Relaxed structures from a DFT study of Al on Si's site next to a vacancy of N in Si3N4 (P63/m); on the N site with 3 Si at a mean 1.73 Å

They can include metastable forms, forms that only their symmetry keeps from distorting, and reference structures, such as a clean host or a free molecule. Many lattices were held, and may come from another functional. Learned potentials proposed many of the starting structures, and made any amorphous part.

A supercell with the defect (1 Al, 95 N and 71 Si atoms, charge -1, net moment 1 μB), relaxed in HSE06:
167
Lattice="0 -13.173 0 11.4082 -6.5865 0 -3.8027 6.5865 11.6245" pbc="T T T"
N 8.65 -15.37 0.726
Si 5.398 -14.761 0.725
Si 10.034 -14.33 0.727
N 5.209 -12.996 0.726
N 1.374 -11.207 0.726
N 8.961 -11.215 0.728
Si -0.205 -10.493 0.725
Si 7.381 -10.499 0.728
N 0.012 -8.776 0.727
N 4.816 -8.766 0.725
N 7.586 -8.782 0.726
Si 1.598 -8.078 0.727
Si 9.18 -8.113 0.727
Si 6.211 -7.731 0.725
N 1.418 -6.357 0.726
N 9.019 -6.385 0.727
N 5.216 -4.566 0.725
Al 3.582 -3.608 0.725
N 0.876 -2.106 0.727
Si 2.395 -1.235 0.727
N 10.396 -17.587 2.177
Si 7.843 -15.857 2.186
N 6.29 -15.108 2.2
N 2.395 -13.392 2.167
N 9.991 -13.384 2.183
Si 5.178 -12.035 2.172
Si 2.211 -11.67 2.171
Si 9.806 -11.658 2.18
N 3.8 -10.985 2.175
N 6.576 -11.002 2.181
Si 4.009 -9.267 2.176
N 9.986 -8.574 2.194
N 2.43 -8.549 2.178
N 6.189 -6.786 2.178
Si 1.403 -5.39 2.18
Si 8.988 -5.434 2.181
Si 6.004 -5.046 2.156
N -0.022 -4.393 2.184
N 7.619 -4.394 2.197
N 2.732 -4.332 2.231
Si 0.17 -2.676 2.186
N 8.649 -15.361 3.646
Si 5.412 -14.689 3.624
Si 10.038 -14.328 3.638
N 5.212 -12.965 3.636
N 1.378 -11.212 3.626
N 8.968 -11.211 3.638
Si -0.205 -10.499 3.627
Si 7.384 -10.501 3.634
N 0.01 -8.782 3.634
N 4.814 -8.763 3.629
N 7.586 -8.783 3.643
Si 1.596 -8.093 3.629
Si 9.175 -8.109 3.642
Si 6.212 -7.734 3.627
N 1.407 -6.373 3.631
N 9.016 -6.383 3.638
N 5.18 -4.611 3.634
Si 3.583 -3.917 3.627
N 0.994 -2.155 3.632
N 3.817 -2.19 3.579
Si 2.42 -1.162 3.614
Si 5.181 -12.018 5.085
Si 2.213 -11.66 5.078
N 3.802 -10.977 5.082
N 6.583 -10.998 5.091
Si 4.011 -9.261 5.083
N 2.429 -8.551 5.084
N -1.404 -6.791 5.092
N 6.191 -6.789 5.085
Si 1.386 -5.423 5.08
Si 8.988 -5.429 5.087
Si -1.592 -5.066 5.087
Si 6.012 -5.061 5.08
N -0.002 -4.385 5.087
N 2.788 -4.402 5.1
N 7.607 -4.389 5.095
Si 0.204 -2.668 5.084
Si 7.822 -2.675 5.089
N -1.388 -1.974 5.092
N 6.236 -1.965 5.086
N 2.399 -0.213 5.076
N -1.014 2.175 5.079
N 8.623 -15.342 6.544
N 5.212 -12.967 6.538
N 1.38 -11.206 6.531
N 8.979 -11.209 6.543
Si -0.204 -10.5 6.531
Si 7.394 -10.499 6.542
N 0.005 -8.781 6.546
N 4.823 -8.762 6.533
N 7.603 -8.781 6.544
Si 1.596 -8.1 6.537
Si 9.193 -8.102 6.545
Si -1.377 -7.741 6.546
Si 6.223 -7.738 6.536
N 1.409 -6.376 6.536
N 9.015 -6.377 6.541
N 5.181 -4.615 6.542
Si 3.594 -3.912 6.543
N 1.012 -2.169 6.538
N 3.802 -2.194 6.526
Si 5.394 -1.519 6.534
Si 2.42 -1.154 6.533
Si 5.183 -12.018 7.992
N 3.804 -10.978 7.982
N 6.59 -11 7.994
Si 4.02 -9.263 7.989
N 2.435 -8.55 7.987
N -1.401 -6.799 8.002
N 6.199 -6.79 7.99
Si 1.379 -5.43 7.99
Si -1.591 -5.073 7.997
Si 6.015 -5.063 7.994
N -0.003 -4.39 7.99
N 2.78 -4.409 7.992
N 7.606 -4.385 7.995
Si 0.207 -2.673 7.991
Si 7.812 -2.668 7.995
N -1.377 -1.966 7.994
N 6.219 -1.974 7.987
N 2.39 -0.205 7.987
Si -2.415 1.164 7.997
Si 2.209 1.523 7.994
N -1.013 2.184 7.973
Si 7.399 -10.498 9.447
N 4.846 -8.776 9.431
N 7.614 -8.782 9.446
Si 1.61 -8.101 9.449
Si 6.234 -7.741 9.442
N 1.41 -6.377 9.439
N -2.427 -4.626 9.449
N 5.166 -4.623 9.444
Si 3.582 -3.914 9.447
N 1.011 -2.176 9.444
N 3.783 -2.197 9.433
Si -2.207 -1.506 9.45
Si 5.373 -1.524 9.436
Si 2.409 -1.148 9.445
N -2.394 0.214 9.446
N 5.213 0.203 9.441
N 1.378 1.974 9.44
Si -0.219 2.669 9.448
N -2.807 4.433 9.448
N 0.016 -8.777 9.495
Si -1.382 -7.748 9.464
N -1.07 2.255 10.844
Si 5.186 -12.021 10.897
N 3.816 -10.981 10.88
N 6.593 -11.001 10.898
Si 4.04 -9.27 10.891
N 2.487 -8.521 10.874
N -1.407 -6.806 10.91
N 6.188 -6.797 10.897
Si 1.375 -5.448 10.904
Si -1.592 -5.083 10.905
Si 6.004 -5.071 10.9
N -0.003 -4.398 10.899
N 2.773 -4.415 10.899
N 7.584 -4.392 10.897
Si 0.206 -2.68 10.898
Si 7.777 -2.676 10.894
N -1.373 -1.963 10.9
N 6.184 -1.988 10.885
N 2.387 -0.2 10.895
Si -2.399 1.197 10.897
Si 2.201 1.54 10.919
